Relaxed structures: P63/mmc MoS2(0001) on P63/mmc AgAlO2(10-10)

8 cells of MoS2(0001) on 2 of AgAlO2(10-10), with [1-100] along [1-210]; the film is strained by +4.4% and −3.7% in the plane and +0.6% along its normal. The learned potential PET-MAD placed the film on the substrate, for up to three pairs of terminations. DFT then relaxed up to 6 Å on each side of the interface, with the rest of the substrate held and the rest of the film rigid, and the same atoms of each slab alone.

The strained slab of P63/mmc MoS2(0001) alone (32 Mo and 64 S atoms), relaxed in r2SCAN+rVV10:
96
Lattice="5.7384 0 0 0 12.2236 0 0 0 35.84" pbc="T T F"
S 2.886 0.727 7.068
S 0.017 2.256 7.068
S 2.886 3.784 7.068
S 0.016 5.312 7.067
S 2.885 6.84 7.067
S 0.016 8.367 7.067
S 2.885 9.895 7.067
S 0.016 11.423 7.067
Mo 4.779 0.728 8.617
Mo 1.909 2.256 8.617
Mo 4.779 3.784 8.617
Mo 1.909 5.312 8.617
Mo 4.778 6.84 8.617
Mo 1.909 8.368 8.617
Mo 4.778 9.895 8.617
Mo 1.909 11.423 8.617
S 2.886 0.727 10.168
S 0.017 2.255 10.168
S 2.886 3.784 10.168
S 0.017 5.312 10.168
S 2.886 6.84 10.168
S 0.017 8.367 10.168
S 2.886 9.895 10.168
S 0.017 11.422 10.168
S 4.767 0.722 13.247
S 1.898 2.25 13.247
S 4.767 3.778 13.247
S 1.898 5.306 13.247
S 4.767 6.834 13.247
S 1.898 8.362 13.247
S 4.767 9.89 13.247
S 1.898 11.418 13.247
Mo 2.873 0.722 14.801
Mo 0.004 2.25 14.801
Mo 2.873 3.778 14.801
Mo 0.004 5.306 14.801
Mo 2.873 6.834 14.801
Mo 0.004 8.362 14.801
Mo 2.873 9.89 14.801
Mo 0.004 11.418 14.801
S 4.767 0.722 16.356
S 1.897 2.25 16.356
S 4.767 3.778 16.356
S 1.897 5.306 16.356
S 4.767 6.833 16.356
S 1.897 8.361 16.356
S 4.767 9.889 16.356
S 1.897 11.417 16.356
S 2.869 0.723 19.484
S 0 2.251 19.484
S 2.869 3.779 19.484
S 0 5.307 19.484
S 2.869 6.835 19.484
S 0 8.363 19.484
S 2.869 9.891 19.484
S 0 11.419 19.484
Mo 4.763 0.722 21.038
Mo 1.894 2.25 21.038
Mo 4.763 3.778 21.038
Mo 1.894 5.306 21.038
Mo 4.763 6.834 21.038
Mo 1.894 8.362 21.038
Mo 4.763 9.89 21.038
Mo 1.894 11.418 21.038
S 2.869 0.722 22.593
S 0 2.25 22.593
S 2.869 3.778 22.593
S 0 5.306 22.593
S 2.869 6.834 22.593
S 0 8.362 22.593
S 2.869 9.889 22.593
S 0 11.418 22.593
S 4.75 0.718 25.652
S 1.881 2.246 25.652
S 4.75 3.774 25.652
S 1.881 5.302 25.652
S 4.75 6.83 25.652
S 1.881 8.358 25.652
S 4.75 9.886 25.652
S 1.881 11.414 25.652
Mo 2.857 0.717 27.206
Mo 5.726 2.245 27.206
Mo 2.857 3.773 27.206
Mo 5.726 5.301 27.206
Mo 2.857 6.829 27.206
Mo 5.726 8.357 27.206
Mo 2.857 9.885 27.206
Mo 5.726 11.413 27.206
S 4.753 0.717 28.76
S 1.883 2.245 28.76
S 4.753 3.773 28.76
S 1.883 5.301 28.76
S 4.753 6.829 28.76
S 1.883 8.357 28.76
S 4.753 9.885 28.76
S 1.883 11.413 28.76
